Relaxed structures: I4/mmm VNi3(001) on I41/a BaWO4(001)

5 cells of VNi3(001) on 2 of BaWO4(001), with [2-10] along [110]; the film is strained by +1.8% and +1.8% in the plane and −1.8% along its normal. The learned potential PET-MAD placed the film on the substrate, for up to three pairs of terminations. DFT then relaxed up to 6 Å on each side of the interface, with the rest of the substrate held and the rest of the film rigid, and the same atoms of each slab alone.

The interface (12 Ba, 60 Ni, 48 O, 20 V and 12 W atoms), relaxed in r2SCAN+rVV10:
152
Lattice="5.609 5.609 0 -5.609 5.609 0 0 0 44.8" pbc="T T F"
O -1.224 2.014 6.56
O 1.208 3.602 6.56
O -1.224 7.623 6.56
O 1.208 9.211 6.56
Ba -2.804 5.607 7.48
Ba 2.805 5.607 7.48
W -0.004 2.802 7.565
W -0.004 8.411 7.565
O 0.81 1.493 8.499
O -0.814 4.106 8.51
O 0.81 7.102 8.499
O -0.814 9.715 8.51
O -3.533 4.098 9.634
O 2.076 4.098 9.634
O -2.076 7.116 9.636
O 3.533 7.116 9.636
Ba 0.001 0 10.622
W -2.804 2.803 10.624
Ba 0.001 5.609 10.622
W -2.804 8.412 10.624
O 1.509 2.088 11.621
O -1.509 3.521 11.621
O 1.509 7.697 11.621
O -1.509 9.13 11.621
O -4.1 4.892 12.761
O 1.509 4.892 12.761
O -1.509 6.326 12.761
O 4.1 6.326 12.761
Ba 0 2.804 13.761
W -2.804 5.609 13.761
W 2.804 5.609 13.761
Ba 0 8.414 13.761
O -2.088 4.314 14.761
O 3.521 4.314 14.761
O -3.521 6.904 14.761
O 2.088 6.904 14.761
O -0.717 1.295 15.901
O 0.717 4.314 15.901
O -0.717 6.904 15.901
O 0.717 9.923 15.901
W 0 0 16.901
Ba -2.804 2.804 16.901
Ba 2.804 2.804 16.901
W 0 5.609 16.901
O -1.295 4.892 17.901
O 4.314 4.892 17.901
O -4.314 6.326 17.901
O 1.295 6.326 17.901
O -1.295 2.088 19.041
O 1.295 3.521 19.041
O -1.295 7.697 19.041
O 1.295 9.13 19.041
W 0.014 2.785 20.003
W -0.007 8.418 20.043
Ba 2.803 5.661 20.066
Ba -2.753 5.618 20.206
O 0.751 1.538 21.039
O -0.687 4.077 20.991
O 0.677 7.082 20.983
O -0.708 9.736 21.03
O 3.111 6.713 22.514
O -3.422 3.954 22.586
O -1.808 7.144 22.578
Ba -0.033 0.15 23.158
Ba 0.041 5.19 23.237
W 2.607 8.122 23.557
O -1.2 2.875 24.051
O 0.983 7.409 24.139
W -2.272 8.028 24.074
O 1.966 3.715 24.279
O -3.699 6.758 24.577
O -0.963 9.373 24.625
V -1.382 2.841 25.938
V -2.594 6.069 25.99
V 1.029 7.208 26.017
Ni 0.699 1.456 26.078
V 1.852 4.067 26.135
Ni -3.585 3.846 26.165
Ni 3.163 6.153 26.221
Ni -1.231 8.176 26.211
V -0.349 10.419 26.193
Ni -0.296 5.082 26.259
Ni 0.279 3.287 27.801
Ni -4.172 5.519 27.848
Ni -3.099 7.768 27.776
Ni -0.8 1.072 27.859
Ni -1.944 4.428 27.886
Ni 3.655 4.4 27.851
Ni 1.432 5.597 27.905
Ni -0.823 6.665 27.935
Ni 2.584 7.806 27.899
Ni 0.344 8.893 27.891
V 0.876 1.618 29.599
Ni -1.357 2.738 29.607
Ni 1.978 3.843 29.586
V -3.608 3.861 29.634
V -0.261 4.977 29.615
Ni -2.518 6.113 29.593
V 3.12 6.113 29.629
Ni 0.872 7.24 29.625
V -1.39 8.34 29.616
Ni -0.256 10.592 29.589
Ni -0.815 1.056 31.349
Ni 0.307 3.299 31.349
Ni -1.937 4.421 31.349
Ni 3.672 4.421 31.349
Ni -4.181 5.543 31.349
Ni 1.428 5.543 31.349
Ni -0.815 6.665 31.349
Ni -3.059 7.786 31.349
Ni 2.55 7.786 31.349
Ni 0.307 8.908 31.349
Ni 0.868 1.617 33.093
V -1.376 2.738 33.093
Ni -3.62 3.86 33.093
V 1.989 3.86 33.093
Ni -0.254 4.982 33.093
V -2.498 6.104 33.093
Ni 3.111 6.104 33.093
V 0.868 7.226 33.093
Ni -1.376 8.347 33.093
V -0.254 10.591 33.093
Ni -0.816 1.056 34.816
Ni 0.305 3.3 34.816
Ni -1.938 4.421 34.816
Ni 3.671 4.422 34.816
Ni -4.182 5.543 34.816
Ni 1.427 5.543 34.816
Ni -0.816 6.665 34.816
Ni -3.06 7.787 34.816
Ni 2.549 7.787 34.816
Ni 0.306 8.909 34.816
V 0.868 1.617 36.584
Ni -1.376 2.738 36.576
V -3.619 3.861 36.584
Ni 1.989 3.86 36.576
V -0.254 4.983 36.584
Ni -2.498 6.103 36.576
V 3.111 6.105 36.584
Ni 0.867 7.225 36.576
V -1.376 8.348 36.584
Ni -0.254 10.591 36.576
Ni -0.816 1.056 38.189
Ni 0.306 3.301 38.189
Ni -1.938 4.422 38.189
Ni 3.672 4.423 38.189
Ni -4.181 5.545 38.189
Ni 1.428 5.544 38.189
Ni -0.815 6.667 38.189
Ni -3.06 7.787 38.189
Ni 2.55 7.788 38.189
Ni 0.306 8.909 38.189

The strained slab of I4/mmm VNi3(001) alone (60 Ni and 20 V atoms), relaxed in r2SCAN+rVV10:
80
Lattice="5.609 5.609 0 -5.609 5.609 0 0 0 25.6" pbc="T T F"
Ni 0.869 1.613 6.821
V -1.376 2.736 6.763
Ni -3.619 3.856 6.82
V 1.99 3.857 6.763
Ni -0.253 4.978 6.82
V -2.496 6.103 6.763
Ni 3.113 6.1 6.82
V 0.869 7.224 6.763
Ni -1.376 8.343 6.821
V -0.253 10.589 6.763
Ni -0.814 1.052 8.483
Ni 0.307 3.296 8.483
Ni -1.936 4.418 8.482
Ni 3.673 4.418 8.483
Ni -4.18 5.539 8.483
Ni 1.429 5.54 8.482
Ni -0.814 6.661 8.483
Ni -3.058 7.783 8.484
Ni 2.551 7.783 8.483
Ni 0.307 8.905 8.483
Ni -1.375 2.736 10.232
Ni 1.99 3.858 10.232
Ni -2.497 6.101 10.232
Ni 0.868 7.223 10.232
Ni -0.254 10.588 10.232
V 0.867 1.613 10.262
V -3.619 3.857 10.262
V -0.255 4.978 10.262
V 3.111 6.1 10.262
V -1.376 8.344 10.262
Ni -0.815 1.052 11.979
Ni 0.307 3.296 11.979
Ni -1.937 4.418 11.979
Ni 3.672 4.418 11.979
Ni -4.18 5.54 11.979
Ni 1.429 5.54 11.979
Ni -0.815 6.661 11.979
Ni -3.058 7.783 11.979
Ni 2.551 7.783 11.979
Ni 0.307 8.905 11.979
Ni 0.868 1.613 13.724
V -1.376 2.735 13.724
Ni -3.619 3.857 13.724
V 1.99 3.857 13.724
Ni -0.254 4.979 13.724
V -2.498 6.101 13.724
Ni 3.111 6.101 13.724
V 0.868 7.222 13.724
Ni -1.376 8.344 13.724
V -0.254 10.588 13.724
Ni -0.816 1.053 15.446
Ni 0.306 3.297 15.447
Ni -1.938 4.418 15.446
Ni 3.671 4.418 15.447
Ni -4.181 5.54 15.447
Ni 1.428 5.54 15.446
Ni -0.816 6.662 15.447
Ni -3.06 7.784 15.446
Ni 2.549 7.784 15.447
Ni 0.306 8.906 15.446
V 0.868 1.614 17.214
Ni -1.376 2.735 17.207
V -3.619 3.858 17.214
Ni 1.989 3.857 17.207
V -0.254 4.98 17.214
Ni -2.498 6.1 17.207
V 3.112 6.101 17.214
Ni 0.868 7.222 17.207
V -1.375 8.345 17.214
Ni -0.254 10.587 17.207
Ni -0.816 1.053 18.82
Ni 0.307 3.298 18.819
Ni -1.938 4.419 18.82
Ni 3.672 4.42 18.819
Ni -4.181 5.542 18.819
Ni 1.428 5.54 18.82
Ni -0.815 6.663 18.819
Ni -3.059 7.784 18.82
Ni 2.55 7.785 18.819
Ni 0.306 8.906 18.82

The interface (12 Ba, 60 Ni, 48 O, 20 V and 12 W atoms), relaxed in r2SCAN+rVV10:
152
Lattice="5.609 5.609 0 -5.609 5.609 0 0 0 44.8" pbc="T T F"
O -1.224 2.014 6.571
O 1.208 3.602 6.57
O -1.224 7.623 6.571
O 1.208 9.211 6.57
Ba -2.804 5.607 7.491
Ba 2.805 5.607 7.491
W -0.004 2.802 7.575
W -0.004 8.411 7.575
O 0.81 1.493 8.51
O -0.814 4.106 8.521
O 0.81 7.102 8.51
O -0.814 9.715 8.521
O -3.533 4.098 9.645
O 2.076 4.098 9.645
O -2.076 7.116 9.646
O 3.533 7.116 9.646
Ba 0.001 0 10.632
W -2.804 2.803 10.634
Ba 0.001 5.609 10.632
W -2.804 8.412 10.634
O 1.509 2.088 11.632
O -1.509 3.521 11.632
O 1.509 7.697 11.632
O -1.509 9.13 11.632
O -4.1 4.892 12.772
O 1.509 4.892 12.772
O -1.509 6.326 12.772
O 4.1 6.326 12.772
Ba 0 2.804 13.772
W -2.804 5.609 13.772
W 2.804 5.609 13.772
Ba 0 8.414 13.772
O -2.088 4.314 14.772
O 3.521 4.314 14.772
O -3.521 6.904 14.772
O 2.088 6.904 14.772
O -0.717 1.295 15.912
O 0.717 4.314 15.912
O -0.717 6.904 15.912
O 0.717 9.923 15.912
W 0 0 16.912
Ba -2.804 2.804 16.912
Ba 2.804 2.804 16.912
W 0 5.609 16.912
O -1.295 4.892 17.912
O 4.314 4.892 17.912
O -4.314 6.326 17.912
O 1.295 6.326 17.912
O -1.295 2.088 19.052
O 1.295 3.521 19.052
O -1.295 7.697 19.052
O 1.295 9.13 19.052
W 0.001 2.804 20.045
W 0.001 8.412 20.047
Ba -2.803 5.608 20.081
Ba 2.807 5.608 20.073
O 0.705 1.507 21.043
O -0.697 4.103 21.044
O 0.702 7.115 21.046
O -0.693 9.713 21.048
O -3.463 4.13 22.308
O 2.163 4.13 22.282
O -2.123 7.099 22.289
O 3.465 7.096 22.268
Ba 0.005 0.024 23.216
Ba 0.009 5.589 23.215
W -2.779 8.425 23.284
W 2.808 8.403 23.287
O 1.379 2.115 24.11
O -1.338 3.478 24.106
O 1.363 7.689 24.119
O -1.327 9.127 24.115
Ni 1.655 2.24 26.015
Ni -1.593 3.358 26.015
Ni 1.675 7.828 26.012
Ni -1.612 8.986 26.013
Ni -2.772 5.604 26.14
Ni -0.558 1.071 26.208
Ni 0.623 4.526 26.207
Ni 2.837 5.603 26.164
Ni -0.56 6.711 26.203
Ni 0.625 10.104 26.202
Ni 2.313 3.857 27.733
Ni 3.359 7.349 27.732
V 0.032 2.799 27.79
V -3.31 3.9 27.752
Ni -1.11 5.011 27.754
V 4.507 5.024 27.78
Ni -4.435 6.195 27.755
V 1.167 6.181 27.781
V -2.235 7.306 27.752
Ni 0.032 8.408 27.759
Ni -0.538 1.116 29.513
Ni 1.712 2.237 29.539
Ni -1.648 3.36 29.539
Ni 0.603 4.481 29.514
Ni -2.772 5.603 29.529
Ni 2.837 5.603 29.511
Ni -0.534 6.72 29.522
Ni 1.711 7.853 29.538
Ni -1.646 8.963 29.538
Ni 0.599 10.095 29.523
Ni 0.032 2.799 31.257
Ni -3.333 3.92 31.257
V 2.276 3.92 31.257
V -1.089 5.042 31.257
Ni 4.52 5.042 31.257
V -4.455 6.164 31.257
Ni 1.154 6.164 31.257
Ni -2.211 7.286 31.257
V 3.398 7.286 31.257
V 0.032 8.408 31.257
Ni -0.528 1.116 33.002
Ni 1.715 2.238 33.002
Ni -1.65 3.359 33.002
Ni 0.593 4.481 33.002
Ni -2.772 5.603 33.002
Ni 2.837 5.603 33.002
Ni -0.528 6.725 33.002
Ni 1.715 7.847 33.002
Ni -1.65 8.969 33.002
Ni 0.593 10.09 33.002
V 0.029 2.8 34.719
V -3.336 3.922 34.719
Ni 2.278 3.923 34.738
Ni -1.087 5.044 34.738
V 4.516 5.044 34.719
Ni -4.453 6.166 34.738
V 1.151 6.165 34.719
V -2.215 7.287 34.719
Ni 3.4 7.288 34.738
Ni 0.035 8.41 34.738
Ni -0.529 1.117 36.487
Ni 1.717 2.239 36.487
Ni -1.648 3.36 36.487
Ni 0.593 4.482 36.487
Ni -2.772 5.604 36.487
Ni 2.839 5.604 36.487
Ni -0.527 6.726 36.487
Ni 1.715 7.847 36.487
Ni -1.651 8.969 36.487
Ni 0.595 10.091 36.487
Ni 0.033 2.802 38.163
Ni -3.332 3.924 38.163
V 2.277 3.926 38.201
V -1.089 5.048 38.201
Ni 4.52 5.045 38.163
V -4.454 6.169 38.201
Ni 1.155 6.167 38.163
Ni -2.21 7.289 38.163
V 3.398 7.291 38.201
V 0.033 8.413 38.201

The strained slab of I4/mmm VNi3(001) alone (60 Ni and 20 V atoms), relaxed in r2SCAN+rVV10:
80
Lattice="5.609 5.609 0 -5.609 5.609 0 0 0 25.6" pbc="T T F"
Ni -0.522 1.117 6.772
Ni 1.721 2.239 6.772
Ni -1.644 3.36 6.772
Ni 0.6 4.482 6.772
Ni -2.766 5.604 6.772
Ni 2.843 5.604 6.772
Ni -0.522 6.726 6.772
Ni 1.721 7.847 6.772
Ni -1.644 8.969 6.772
Ni 0.6 10.091 6.772
V 0.038 2.799 8.396
V -3.327 3.922 8.395
Ni 2.282 3.921 8.361
Ni -1.083 5.043 8.361
V 4.525 5.043 8.395
Ni -4.449 6.165 8.361
V 1.16 6.165 8.396
V -2.205 7.287 8.396
Ni 3.404 7.287 8.361
Ni 0.039 8.409 8.361
Ni -0.522 1.117 10.147
Ni 1.721 2.239 10.147
Ni -1.644 3.361 10.147
Ni 0.6 4.482 10.147
Ni -2.766 5.604 10.147
Ni 2.843 5.604 10.147
Ni -0.522 6.726 10.147
Ni 1.721 7.848 10.147
Ni -1.644 8.969 10.147
Ni 0.599 10.091 10.147
Ni 0.038 2.8 11.876
Ni -3.327 3.921 11.876
V 2.282 3.921 11.876
V -1.083 5.043 11.876
Ni 4.526 5.043 11.876
V -4.449 6.165 11.876
Ni 1.16 6.165 11.876
Ni -2.205 7.287 11.876
V 3.404 7.287 11.876
V 0.038 8.409 11.876
Ni -0.522 1.117 13.62
Ni 1.721 2.239 13.62
Ni -1.644 3.361 13.62
Ni 0.599 4.482 13.62
Ni -2.766 5.604 13.62
Ni 2.843 5.604 13.62
Ni -0.523 6.726 13.62
Ni 1.721 7.848 13.62
Ni -1.644 8.97 13.62
Ni 0.599 10.091 13.62
V 0.035 2.801 15.338
V -3.33 3.923 15.338
V 4.522 5.045 15.338
V 1.157 6.166 15.338
V -2.209 7.288 15.338
Ni 2.284 3.924 15.356
Ni -1.081 5.045 15.356
Ni -4.447 6.167 15.356
Ni 3.406 7.289 15.356
Ni 0.041 8.411 15.356
Ni -0.523 1.118 17.106
Ni 1.723 2.24 17.106
Ni -1.642 3.361 17.106
Ni 0.599 4.483 17.106
Ni -2.766 5.605 17.106
Ni 2.845 5.605 17.106
Ni -0.521 6.727 17.106
Ni 1.721 7.848 17.106
Ni -1.645 8.97 17.106
Ni 0.601 10.092 17.106
Ni 0.039 2.803 18.782
Ni -3.326 3.925 18.782
V 2.283 3.927 18.82
V -1.083 5.049 18.82
Ni 4.526 5.046 18.782
V -4.448 6.17 18.82
Ni 1.161 6.168 18.782
Ni -2.204 7.29 18.782
V 3.405 7.292 18.82
V 0.039 8.414 18.82
